Relaxed point defects in FeCo7 (Fm-3m)

Each is one defect in a periodic cell, named by the atoms that it adds and removes. Nearby atoms may have rearranged, and its site needn't be the most stable one. Unless it was free, the lattice is the bulk crystal's, which may come from another functional.

One interstitial S atom (Co56Fe8S, net moment 120.6 μB), relaxed in r2SCAN with the lattice free:
65
Lattice="7.0984 0 -7.0984 -7.0984 -7.0984 0 0 7.0984 -7.0984" pbc="T T T"
Fe 3.564 3.561 -14.161
Co 5.312 5.309 -14.179
Fe 7.06 7.057 -14.161
Co 1.763 1.76 -13.936
Co 1.762 -0.041 -12.389
Co -0.038 1.759 -12.389
Co 3.564 1.761 -12.389
Co 5.312 3.543 -12.413
Co 1.764 3.561 -12.389
Co 3.546 5.309 -12.413
Co 7.078 5.309 -12.413
Co 5.312 7.075 -12.413
Co 1.762 -1.765 -10.665
Co -1.762 1.759 -10.665
Co 1.763 1.76 -10.652
Co 5.288 1.761 -10.665
Fe 7.06 3.561 -10.665
Co 1.764 5.285 -10.665
Fe 3.564 7.057 -10.665
Co -0.017 -0.021 -10.645
Fe -0.014 3.537 -10.641
Co 3.543 3.54 -10.645
Co 5.312 5.309 -10.648
Co 1.763 -3.312 -8.864
Co -0.038 -1.765 -8.865
Co 3.564 -1.765 -8.863
Co -1.762 -0.041 -8.865
Co 1.763 -0.028 -8.864
Co 5.288 -0.041 -8.863
Co -3.309 1.76 -8.864
Co -0.025 1.76 -8.864
Co 3.551 1.76 -8.864
Co 6.835 1.76 -8.864
Co 1.763 3.547 -8.864
Co -1.762 3.561 -8.863
Co 5.288 3.561 -8.865
Co -0.038 5.285 -8.863
Co 3.564 5.285 -8.865
Co 1.763 6.832 -8.864
Co -0.03 -3.545 -7.071
Co -1.786 -1.789 -7.08
Co 1.764 -1.765 -7.063
Co -3.542 -0.034 -7.071
Fe -0.014 -0.017 -7.087
Co 3.543 -0.021 -7.084
Co -1.762 1.761 -7.063
Co 1.763 1.76 -7.077
Co 5.288 1.759 -7.063
Co -0.017 3.54 -7.084
Fe 3.54 3.537 -7.087
Co 1.762 5.285 -7.063
Co -1.786 -3.554 -5.315
Co -3.551 -1.789 -5.315
Co -0.022 -1.789 -5.315
Co -1.786 -0.025 -5.315
Co 1.764 -0.041 -5.339
Co -0.038 1.761 -5.339
Co 3.564 1.759 -5.339
Co 1.762 3.561 -5.339
Co 1.763 1.76 -3.792
Co -3.542 -3.545 -3.559
Co -1.786 -1.789 -3.55
Co -0.03 -0.034 -3.559
Fe -3.559 -0.017 -3.543
S -5.336 -5.339 -1.766
